Relaxed structures from a DFT study of Ag on Ru's site at the basal ⟨a⟩ edge dislocation in Ru (P63/mmc)

They can include metastable forms and reference structures, such as a clean host or a free molecule. Learned potentials proposed many of the starting structures, and made any amorphous part.

The defect in the dipole's cell (AgRu743), relaxed in PBEsol with the first 502 atoms held:
744
Lattice="41.8698 0 0 0.0729 25.5336 2.3305 0 0 9.3219" pbc="T T T"
Ru 9.901 5.577 0.554
Ru 4.471 1.298 0.74
Ru 15.733 1.311 0.733
Ru 7.262 1.406 0.698
Ru 10.095 1.443 0.69
Ru 12.938 1.419 0.696
Ru 4.173 5.471 0.749
Ru 16.022 5.474 0.738
Ru 7.103 5.578 0.681
Ru 13.245 5.621 0.669
Ru 35.215 0.752 0.82
Ru 37.989 0.869 0.803
Ru 40.768 1.008 0.784
Ru 1.676 1.15 0.764
Ru 18.534 1.159 0.763
Ru 29.698 4.915 0.788
Ru 32.416 4.92 0.789
Ru 26.981 4.971 0.786
Ru 35.134 4.976 0.785
Ru 24.264 5.072 0.781
Ru 37.849 5.077 0.781
Ru 21.541 5.201 0.775
Ru 40.57 5.202 0.775
Ru 1.43 5.335 0.768
Ru 18.815 5.339 0.767
Ru 8.628 3.496 1.405
Ru 11.547 3.532 1.365
Ru 0.19 3.17 1.537
Ru 20.036 3.173 1.536
Ru 2.963 3.311 1.514
Ru 17.249 3.324 1.504
Ru 5.788 3.47 1.456
Ru 14.428 3.473 1.461
Ru 31.063 7.032 1.546
Ru 25.691 7.139 1.548
Ru 28.376 7.061 1.546
Ru 33.751 7.065 1.547
Ru 36.436 7.144 1.549
Ru 36.339 11.405 1.531
Ru 38.963 11.541 1.546
Ru 38.817 15.85 1.534
Ru 31.051 2.791 1.58
Ru 33.801 2.825 1.576
Ru 25.554 2.906 1.566
Ru 36.548 2.911 1.566
Ru 22.799 3.031 1.552
Ru 39.3 3.033 1.553
Ru 23.013 7.254 1.551
Ru 39.115 7.257 1.551
Ru 20.35 7.39 1.56
Ru 41.782 7.389 1.557
Ru 2.553 7.53 1.575
Ru 17.712 7.539 1.58
Ru 5.15 7.698 1.622
Ru 15.136 7.723 1.636
Ru 41.578 11.687 1.561
Ru 2.316 11.837 1.58
Ru 17.971 11.848 1.583
Ru 4.92 11.984 1.602
Ru 15.368 11.998 1.605
Ru 7.533 12.089 1.621
Ru 10.146 12.115 1.636
Ru 12.755 12.094 1.623
Ru 41.43 16 1.55
Ru 2.19 16.139 1.56
Ru 4.835 16.262 1.568
Ru 7.493 16.35 1.574
Ru 15.468 16.273 1.569
Ru 10.153 16.38 1.577
Ru 12.812 16.356 1.575
Ru 7.663 7.888 1.708
Ru 12.62 7.874 1.74
Ru 10.159 7.818 1.769
Ru 11.422 5.6 2.842
Ru 8.68 5.588 2.918
Ru 8.665 1.425 3.028
Ru 11.523 1.447 3.008
Ru 14.332 1.374 3.049
Ru 5.598 5.536 3.048
Ru 36.601 0.806 3.144
Ru 39.378 0.937 3.123
Ru 0.287 1.079 3.105
Ru 19.927 1.083 3.104
Ru 3.072 1.224 3.084
Ru 17.135 1.235 3.081
Ru 5.876 1.366 3.051
Ru 28.34 4.937 3.118
Ru 31.057 4.91 3.119
Ru 33.775 4.941 3.117
Ru 25.622 5.018 3.114
Ru 36.492 5.023 3.114
Ru 22.904 5.135 3.109
Ru 39.209 5.138 3.109
Ru 0.062 5.268 3.103
Ru 20.179 5.269 3.102
Ru 2.804 5.402 3.094
Ru 17.424 5.408 3.087
Ru 14.637 5.551 3.055
Ru 33.728 9.185 3.083
Ru 36.386 9.271 3.089
Ru 39.031 9.393 3.096
Ru 20.483 9.535 3.108
Ru 41.662 9.532 3.106
Ru 2.405 9.682 3.123
Ru 17.877 9.694 3.126
Ru 38.906 13.695 3.076
Ru 41.514 13.845 3.095
Ru 2.259 13.991 3.11
Ru 4.883 14.128 3.126
Ru 15.413 14.139 3.127
Ru 7.516 14.218 3.138
Ru 12.781 14.225 3.141
Ru 10.149 14.255 3.145
Ru 38.666 18.003 3.083
Ru 41.309 18.143 3.099
Ru 2.106 18.274 3.105
Ru 4.784 18.389 3.108
Ru 15.529 18.399 3.109
Ru 7.47 18.469 3.11
Ru 10.157 18.503 3.111
Ru 12.845 18.476 3.11
Ru 38.25 22.219 3.148
Ru 41.029 22.362 3.119
Ru 1.918 22.499 3.104
Ru 4.67 22.621 3.091
Ru 15.664 22.633 3.09
Ru 7.418 22.709 3.08
Ru 10.166 22.745 3.076
Ru 12.916 22.717 3.08
Ru 33.83 0.711 3.159
Ru 4.992 9.849 3.151
Ru 15.295 9.866 3.158
Ru 7.577 9.971 3.202
Ru 10.145 9.992 3.228
Ru 12.716 9.982 3.209
Ru 10.095 3.496 3.707
Ru 12.965 3.523 3.729
Ru 4.374 3.387 3.818
Ru 15.847 3.402 3.819
Ru 7.219 3.535 3.766
Ru 6.004 24.78 3.836
Ru 14.339 24.794 3.835
Ru 8.776 24.852 3.818
Ru 11.563 24.857 3.816
Ru 29.679 2.797 3.911
Ru 32.426 2.8 3.909
Ru 35.174 2.863 3.902
Ru 24.178 2.965 3.89
Ru 37.924 2.969 3.89
Ru 21.42 3.101 3.875
Ru 40.679 3.101 3.876
Ru 1.574 3.241 3.858
Ru 18.645 3.248 3.851
Ru 29.719 7.038 3.877
Ru 32.407 7.041 3.877
Ru 27.032 7.095 3.877
Ru 35.094 7.098 3.878
Ru 24.351 7.192 3.88
Ru 37.776 7.198 3.88
Ru 21.679 7.32 3.885
Ru 40.451 7.322 3.884
Ru 1.236 7.458 3.894
Ru 19.028 7.463 3.896
Ru 3.858 7.61 3.922
Ru 16.419 7.627 3.931
Ru 37.652 11.47 3.869
Ru 40.271 11.614 3.884
Ru 1.012 11.762 3.901
Ru 3.618 11.914 3.922
Ru 16.671 11.926 3.925
Ru 6.225 12.043 3.942
Ru 14.065 12.057 3.946
Ru 40.121 15.926 3.873
Ru 0.873 16.07 3.886
Ru 3.511 16.205 3.895
Ru 16.792 16.215 3.895
Ru 6.163 16.311 3.901
Ru 14.141 16.321 3.902
Ru 8.823 16.374 3.906
Ru 11.482 16.376 3.906
Ru 39.795 20.197 3.889
Ru 0.649 20.329 3.881
Ru 3.369 20.455 3.876
Ru 16.955 20.466 3.876
Ru 6.086 20.557 3.871
Ru 8.803 20.618 3.868
Ru 11.521 20.618 3.868
Ru 14.239 20.567 3.871
Ru 36.747 24.236 3.919
Ru 39.541 24.381 3.892
Ru 0.451 24.524 3.873
Ru 3.228 24.663 3.855
Ru 17.116 24.674 3.852
Ru 6.408 7.809 3.983
Ru 13.884 7.835 4.021
Ru 8.841 12.116 3.961
Ru 11.449 12.112 3.962
Ru 8.9 7.882 4.086
Ru 11.399 7.853 4.086
Ru 10.269 5.571 5.209
Ru 13.051 5.58 5.301
Ru 40.768 1.008 5.445
Ru 1.677 1.151 5.426
Ru 18.533 1.158 5.423
Ru 4.471 1.296 5.399
Ru 15.732 1.314 5.398
Ru 7.263 1.408 5.362
Ru 10.099 1.441 5.35
Ru 12.938 1.415 5.354
Ru 29.699 4.918 5.45
Ru 32.417 4.917 5.449
Ru 26.981 4.971 5.446
Ru 35.133 4.976 5.447
Ru 24.264 5.072 5.442
Ru 37.85 5.078 5.442
Ru 21.542 5.2 5.436
Ru 40.57 5.203 5.437
Ru 1.424 5.335 5.429
Ru 18.805 5.34 5.428
Ru 4.2 5.466 5.408
Ru 16.055 5.485 5.403
Ru 6.974 5.611 5.356
Ru 35.058 9.222 5.416
Ru 37.711 9.328 5.423
Ru 40.349 9.462 5.431
Ru 1.101 9.605 5.444
Ru 19.177 9.613 5.447
Ru 37.604 13.618 5.395
Ru 40.21 13.77 5.416
Ru 0.951 13.918 5.433
Ru 3.57 14.062 5.449
Ru 39.986 18.074 5.423
Ru 0.77 18.21 5.434
Ru 3.444 18.335 5.437
Ru 6.126 18.435 5.439
Ru 14.188 18.442 5.44
Ru 8.813 18.493 5.441
Ru 11.502 18.498 5.441
Ru 0.54 22.431 5.442
Ru 3.295 22.563 5.428
Ru 17.041 22.574 5.428
Ru 6.044 22.671 5.416
Ru 8.793 22.734 5.408
Ru 11.54 22.739 5.406
Ru 14.29 22.681 5.415
Ru 35.215 0.753 5.481
Ru 37.99 0.869 5.463
Ru 3.703 9.761 5.466
Ru 16.585 9.782 5.469
Ru 6.28 9.925 5.505
Ru 14.003 9.938 5.516
Ru 16.725 14.076 5.45
Ru 6.198 14.183 5.463
Ru 8.833 14.246 5.474
Ru 14.098 14.19 5.466
Ru 11.465 14.251 5.474
Ru 39.644 22.291 5.46
Ru 8.864 9.995 5.552
Ru 11.425 9.997 5.553
Ru 8.654 3.524 6.037
Ru 5.778 3.46 6.131
Ru 11.563 3.492 6.06
Ru 14.411 3.491 6.104
Ru 10.173 24.868 6.145
Ru 31.052 2.791 6.241
Ru 33.8 2.825 6.238
Ru 25.555 2.905 6.227
Ru 36.549 2.911 6.227
Ru 22.8 3.03 6.213
Ru 39.301 3.033 6.214
Ru 0.189 3.17 6.199
Ru 20.034 3.174 6.195
Ru 2.968 3.313 6.171
Ru 17.253 3.323 6.17
Ru 31.063 7.032 6.207
Ru 25.691 7.139 6.209
Ru 28.375 7.061 6.207
Ru 33.75 7.065 6.208
Ru 36.436 7.144 6.209
Ru 23.013 7.254 6.212
Ru 39.115 7.258 6.212
Ru 20.35 7.39 6.219
Ru 41.782 7.389 6.219
Ru 2.556 7.528 6.234
Ru 17.717 7.541 6.242
Ru 36.338 11.404 6.192
Ru 38.963 11.541 6.207
Ru 41.578 11.687 6.222
Ru 2.316 11.837 6.241
Ru 17.971 11.849 6.244
Ru 38.818 15.85 6.194
Ru 41.43 15.999 6.211
Ru 2.19 16.139 6.221
Ru 4.835 16.262 6.229
Ru 7.493 16.349 6.235
Ru 15.468 16.273 6.23
Ru 10.152 16.38 6.238
Ru 12.812 16.356 6.235
Ru 38.414 20.13 6.224
Ru 41.158 20.264 6.215
Ru 2.01 20.394 6.209
Ru 4.727 20.509 6.204
Ru 15.597 20.52 6.204
Ru 7.445 20.594 6.2
Ru 10.162 20.626 6.198
Ru 12.879 20.6 6.2
Ru 38.146 24.308 6.234
Ru 40.931 24.453 6.213
Ru 1.84 24.595 6.194
Ru 18.507 24.604 6.193
Ru 4.617 24.726 6.174
Ru 15.727 24.736 6.174
Ru 7.388 24.823 6.159
Ru 12.949 24.831 6.153
Ru 5.148 7.696 6.282
Ru 15.139 7.734 6.302
Ru 4.92 11.984 6.263
Ru 15.369 11.998 6.266
Ru 7.533 12.088 6.28
Ru 10.145 12.115 6.297
Ru 12.755 12.094 6.286
Ru 10.139 7.82 6.431
Ru 7.669 7.877 6.381
Ru 12.633 7.89 6.387
Ru 8.727 5.606 7.514
Ru 11.46 5.591 7.553
Ru 3.073 1.223 7.745
Ru 17.135 1.237 7.741
Ru 5.872 1.363 7.715
Ru 8.673 1.441 7.674
Ru 11.529 1.432 7.689
Ru 14.325 1.382 7.705
Ru 5.578 5.539 7.727
Ru 14.614 5.551 7.693
Ru 33.728 9.184 7.744
Ru 38.906 13.695 7.737
Ru 38.669 18.001 7.742
Ru 7.418 22.709 7.742
Ru 10.167 22.744 7.737
Ru 12.915 22.716 7.74
Ru 33.826 0.711 7.824
Ru 36.601 0.808 7.803
Ru 39.378 0.937 7.785
Ru 0.286 1.079 7.766
Ru 19.926 1.083 7.765
Ru 28.34 4.937 7.779
Ru 31.057 4.91 7.78
Ru 33.775 4.941 7.779
Ru 25.622 5.018 7.775
Ru 36.492 5.023 7.775
Ru 22.904 5.135 7.77
Ru 39.209 5.138 7.77
Ru 0.06 5.268 7.764
Ru 20.178 5.269 7.763
Ru 2.807 5.401 7.752
Ru 17.427 5.41 7.752
Ru 36.386 9.271 7.75
Ru 39.031 9.393 7.757
Ru 20.483 9.535 7.768
Ru 41.662 9.532 7.768
Ru 2.405 9.682 7.783
Ru 17.878 9.694 7.788
Ru 4.992 9.846 7.812
Ru 15.296 9.871 7.82
Ru 41.515 13.844 7.756
Ru 2.259 13.991 7.771
Ru 4.883 14.127 7.786
Ru 15.413 14.14 7.789
Ru 7.516 14.219 7.8
Ru 12.781 14.225 7.801
Ru 10.149 14.255 7.806
Ru 41.309 18.143 7.761
Ru 2.105 18.275 7.767
Ru 4.785 18.389 7.769
Ru 15.53 18.399 7.77
Ru 7.469 18.47 7.771
Ru 10.158 18.503 7.772
Ru 12.845 18.476 7.771
Ru 38.255 22.221 7.804
Ru 41.028 22.362 7.781
Ru 1.919 22.499 7.765
Ru 4.671 22.622 7.751
Ru 15.664 22.633 7.752
Ru 7.572 9.978 7.861
Ru 10.147 9.992 7.889
Ru 12.711 9.979 7.872
Ru 7.233 3.523 8.403
Ru 10.09 3.501 8.373
Ru 12.978 3.547 8.415
Ru 21.419 3.101 8.536
Ru 40.678 3.101 8.538
Ru 1.576 3.241 8.517
Ru 18.647 3.249 8.515
Ru 4.365 3.387 8.488
Ru 15.836 3.402 8.469
Ru 29.719 7.039 8.538
Ru 32.407 7.04 8.538
Ru 27.032 7.094 8.539
Ru 35.094 7.1 8.539
Ru 24.351 7.193 8.541
Ru 37.776 7.197 8.541
Ru 21.679 7.32 8.545
Ru 40.451 7.322 8.545
Ru 37.652 11.469 8.53
Ru 40.271 11.614 8.545
Ru 40.12 15.926 8.534
Ru 0.873 16.071 8.547
Ru 39.789 20.197 8.549
Ru 0.649 20.33 8.542
Ru 3.37 20.455 8.537
Ru 16.956 20.466 8.537
Ru 6.086 20.557 8.532
Ru 8.803 20.615 8.529
Ru 11.521 20.622 8.529
Ru 14.238 20.566 8.532
Ru 0.45 24.524 8.534
Ru 3.229 24.663 8.515
Ru 17.116 24.675 8.513
Ru 6.003 24.781 8.498
Ru 8.778 24.85 8.479
Ru 14.338 24.793 8.495
Ru 11.565 24.858 8.479
Ru 29.678 2.797 8.571
Ru 32.425 2.8 8.572
Ru 35.175 2.863 8.563
Ru 24.178 2.964 8.551
Ru 37.923 2.969 8.551
Ru 1.237 7.458 8.554
Ru 19.03 7.463 8.559
Ru 3.858 7.607 8.583
Ru 16.42 7.631 8.595
Ru 1.012 11.762 8.562
Ru 3.618 11.912 8.583
Ru 16.671 11.928 8.587
Ru 6.224 12.047 8.604
Ru 8.841 12.112 8.62
Ru 11.449 12.118 8.625
Ru 14.064 12.053 8.607
Ru 3.511 16.204 8.556
Ru 16.792 16.216 8.557
Ru 6.163 16.312 8.562
Ru 14.141 16.32 8.564
Ru 8.823 16.373 8.567
Ru 11.483 16.377 8.567
Ru 36.747 24.234 8.578
Ru 39.541 24.382 8.554
Ru 6.411 7.811 8.66
Ru 13.888 7.837 8.66
Ru 8.905 7.877 8.739
Ru 11.405 7.865 8.753
Ru 35.058 9.221 10.077
Ru 37.71 9.328 10.084
Ru 40.349 9.461 10.092
Ru 1.102 9.605 10.105
Ru 19.177 9.613 10.107
Ru 3.701 9.763 10.126
Ru 16.581 9.779 10.133
Ru 37.604 13.62 10.057
Ru 40.21 13.77 10.077
Ru 0.951 13.918 10.094
Ru 3.57 14.063 10.11
Ru 16.725 14.075 10.112
Ru 6.198 14.181 10.124
Ru 8.833 14.248 10.134
Ru 11.465 14.249 10.136
Ru 14.098 14.192 10.126
Ru 39.985 18.074 10.086
Ru 0.77 18.21 10.094
Ru 3.444 18.335 10.098
Ru 6.126 18.434 10.101
Ru 14.188 18.444 10.101
Ru 8.813 18.495 10.102
Ru 11.502 18.497 10.102
Ru 39.642 22.291 10.123
Ru 0.54 22.431 10.102
Ru 3.295 22.563 10.089
Ru 17.041 22.575 10.089
Ru 6.044 22.671 10.077
Ru 8.793 22.735 10.068
Ru 11.541 22.739 10.069
Ru 14.289 22.68 10.076
Ru 6.283 9.923 10.167
Ru 14.004 9.938 10.177
Ru 8.863 10.001 10.21
Ru 11.424 9.991 10.218
Ru 4.617 24.724 10.837
Ru 15.725 24.739 10.833
Ru 7.392 24.823 10.816
Ru 12.953 24.833 10.817
Ru 10.167 24.869 10.807
Ru 38.411 20.131 10.888
Ru 41.159 20.264 10.876
Ru 2.01 20.394 10.87
Ru 4.728 20.509 10.865
Ru 15.597 20.52 10.865
Ru 7.445 20.593 10.861
Ru 10.162 20.626 10.859
Ru 12.88 20.6 10.861
Ru 38.145 24.309 10.896
Ru 40.932 24.453 10.874
Ru 1.84 24.595 10.855
Ru 18.506 24.604 10.854
Ru 26.884 0.745 0.826
Ru 29.658 0.676 0.836
Ru 32.443 0.68 0.835
Ru 24.101 0.868 0.804
Ru 21.32 1.009 0.784
Ru 31.066 15.546 1.427
Ru 28.439 11.303 1.515
Ru 31.072 11.279 1.511
Ru 33.705 11.314 1.518
Ru 25.805 11.395 1.529
Ru 23.183 11.53 1.545
Ru 28.499 15.511 1.46
Ru 25.92 15.627 1.51
Ru 33.641 15.563 1.462
Ru 36.223 15.689 1.507
Ru 23.332 15.829 1.532
Ru 20.733 16.003 1.549
Ru 28.306 2.818 1.576
Ru 20.573 11.688 1.563
Ru 18.109 16.149 1.562
Ru 31.048 17.703 2.873
Ru 28.464 13.436 3.033
Ru 31.072 13.412 3.019
Ru 33.685 13.447 3.039
Ru 33.549 17.649 2.979
Ru 28.588 17.674 2.962
Ru 36.064 17.834 3.034
Ru 25.494 0.8 3.147
Ru 22.712 0.935 3.126
Ru 28.408 9.178 3.082
Ru 31.068 9.152 3.08
Ru 25.752 9.258 3.087
Ru 23.108 9.386 3.096
Ru 25.845 13.521 3.054
Ru 36.3 13.549 3.055
Ru 23.244 13.688 3.073
Ru 20.642 13.845 3.094
Ru 18.033 14 3.112
Ru 26.045 17.805 3.057
Ru 23.491 17.995 3.072
Ru 20.865 18.147 3.101
Ru 18.206 18.285 3.106
Ru 21.184 22.365 3.124
Ru 18.419 22.508 3.106
Ru 28.269 0.703 3.16
Ru 31.054 0.667 3.168
Ru 32.599 22.001 3.222
Ru 26.792 22.094 3.221
Ru 35.437 22.075 3.201
Ru 23.965 22.214 3.155
Ru 29.687 21.972 3.28
Ru 29.756 11.283 3.844
Ru 32.387 11.287 3.845
Ru 29.79 15.543 3.761
Ru 32.348 15.536 3.772
Ru 27.208 15.589 3.792
Ru 34.935 15.608 3.816
Ru 24.63 15.752 3.846
Ru 26.931 2.858 3.901
Ru 27.121 11.347 3.851
Ru 35.022 11.353 3.854
Ru 24.492 11.454 3.869
Ru 21.878 11.609 3.884
Ru 19.271 11.768 3.904
Ru 37.518 15.771 3.854
Ru 22.036 15.922 3.876
Ru 19.424 16.077 3.887
Ru 25.196 20.071 3.916
Ru 37.053 20.058 3.906
Ru 22.403 20.198 3.896
Ru 19.677 20.338 3.884
Ru 25.48 24.234 3.927
Ru 22.685 24.379 3.896
Ru 19.9 24.529 3.873
Ru 27.969 19.929 4.012
Ru 34.129 19.961 3.992
Ru 28.301 24.105 3.962
Ru 31.133 24.092 3.953
Ru 33.95 24.119 3.953
Ru 31.354 19.922 4.096
Ru 29.796 17.667 5.228
Ru 32.305 17.637 5.261
Ru 27.315 17.692 5.303
Ru 34.804 17.724 5.318
Ru 21.32 1.008 5.446
Ru 27.079 9.215 5.414
Ru 29.738 9.16 5.411
Ru 32.398 9.162 5.412
Ru 24.429 9.32 5.422
Ru 21.793 9.458 5.431
Ru 29.768 13.419 5.351
Ru 32.378 13.423 5.36
Ru 27.153 13.482 5.37
Ru 34.996 13.487 5.377
Ru 24.543 13.602 5.39
Ru 21.944 13.765 5.415
Ru 19.338 13.924 5.434
Ru 24.799 17.902 5.367
Ru 37.363 17.924 5.401
Ru 22.185 18.074 5.424
Ru 19.539 18.218 5.434
Ru 16.868 18.346 5.438
Ru 19.8 22.438 5.445
Ru 26.881 0.748 5.481
Ru 29.664 0.675 5.498
Ru 32.438 0.684 5.497
Ru 24.103 0.866 5.466
Ru 25.381 22.138 5.514
Ru 36.86 22.147 5.487
Ru 22.574 22.286 5.469
Ru 28.246 21.988 5.575
Ru 31.15 22.032 5.572
Ru 34.002 22.016 5.572
Ru 31.065 15.535 6.096
Ru 28.502 15.554 6.108
Ru 33.646 15.554 6.122
Ru 28.306 2.821 6.237
Ru 28.439 11.308 6.175
Ru 31.071 11.28 6.174
Ru 33.705 11.316 6.179
Ru 25.806 11.392 6.189
Ru 23.184 11.531 6.207
Ru 20.574 11.689 6.224
Ru 25.914 15.648 6.153
Ru 36.228 15.687 6.171
Ru 23.337 15.838 6.193
Ru 20.733 16.002 6.212
Ru 18.11 16.15 6.222
Ru 35.668 19.989 6.249
Ru 23.803 20.125 6.237
Ru 21.039 20.269 6.219
Ru 18.316 20.404 6.21
Ru 24.084 24.3 6.243
Ru 21.293 24.453 6.215
Ru 26.575 19.977 6.298
Ru 29.707 24.103 6.281
Ru 32.547 24.092 6.299
Ru 26.894 24.155 6.273
Ru 35.352 24.173 6.261
Ru 29.854 19.947 6.419
Ru 32.541 19.941 6.42
Ru 28.583 17.696 7.515
Ru 31.072 17.699 7.567
Ru 33.547 17.66 7.593
Ru 26.049 17.772 7.636
Ru 28.409 9.178 7.743
Ru 31.067 9.157 7.741
Ru 25.752 9.261 7.749
Ru 28.464 13.434 7.69
Ru 31.068 13.427 7.688
Ru 33.687 13.444 7.7
Ru 25.848 13.534 7.709
Ru 36.299 13.552 7.718
Ru 23.246 13.685 7.734
Ru 36.068 17.842 7.71
Ru 23.494 17.988 7.749
Ru 28.274 0.7 7.824
Ru 31.048 0.673 7.832
Ru 25.491 0.804 7.804
Ru 22.711 0.935 7.785
Ru 23.109 9.386 7.758
Ru 20.642 13.846 7.755
Ru 18.033 14.001 7.773
Ru 20.867 18.148 7.761
Ru 18.207 18.284 7.768
Ru 35.454 22.078 7.836
Ru 23.979 22.209 7.821
Ru 21.185 22.362 7.786
Ru 18.42 22.508 7.766
Ru 26.807 22.047 7.868
Ru 32.576 22.007 7.936
Ru 29.696 22.053 7.905
Ru 32.355 15.535 8.431
Ru 29.771 15.568 8.427
Ru 27.122 11.345 8.51
Ru 29.755 11.295 8.502
Ru 32.387 11.29 8.504
Ru 35.023 11.352 8.517
Ru 24.494 11.465 8.527
Ru 21.878 11.608 8.545
Ru 27.216 15.569 8.456
Ru 34.934 15.617 8.482
Ru 24.632 15.745 8.512
Ru 37.517 15.772 8.513
Ru 22.04 15.918 8.532
Ru 19.424 16.078 8.549
Ru 19.675 20.337 8.546
Ru 19.9 24.529 8.534
Ru 26.93 2.858 8.564
Ru 19.271 11.768 8.564
Ru 34.267 19.931 8.613
Ru 25.165 20.03 8.593
Ru 37.03 20.068 8.571
Ru 22.42 20.199 8.554
Ru 28.287 24.134 8.609
Ru 31.135 24.078 8.644
Ru 33.956 24.132 8.606
Ru 25.488 24.224 8.582
Ru 22.688 24.378 8.557
Ru 28.287 20.02 8.654
Ru 30.981 19.95 8.772
Ru 29.879 17.716 9.889
Ru 32.292 17.652 9.887
Ag 27.32 17.793 9.939
Ru 29.77 13.416 10.018
Ru 32.377 13.422 10.02
Ru 27.153 13.476 10.029
Ru 34.995 13.491 10.039
Ru 34.808 17.744 10.014
Ru 27.079 9.225 10.075
Ru 29.738 9.159 10.071
Ru 32.397 9.162 10.072
Ru 24.428 9.317 10.083
Ru 21.792 9.458 10.092
Ru 24.542 13.599 10.056
Ru 21.943 13.763 10.074
Ru 19.338 13.925 10.095
Ru 24.752 17.88 10.059
Ru 37.357 17.922 10.057
Ru 22.197 18.071 10.083
Ru 19.532 18.218 10.096
Ru 16.869 18.346 10.1
Ru 22.574 22.291 10.129
Ru 19.799 22.437 10.106
Ru 34.035 22.026 10.189
Ru 25.369 22.134 10.163
Ru 28.238 22.065 10.229
Ru 36.852 22.149 10.159
Ru 31.133 21.986 10.289
Ru 35.61 20.015 10.928
Ru 23.785 20.13 10.898
Ru 21.042 20.266 10.878
Ru 18.315 20.405 10.872
Ru 32.55 24.101 10.946
Ru 26.878 24.178 10.93
Ru 35.352 24.175 10.926
Ru 24.084 24.304 10.898
Ru 21.291 24.455 10.876
Ru 32.844 19.9 11.011
Ru 26.661 20.081 10.976
Ru 29.717 24.079 10.97
Ru 29.428 19.925 11.066
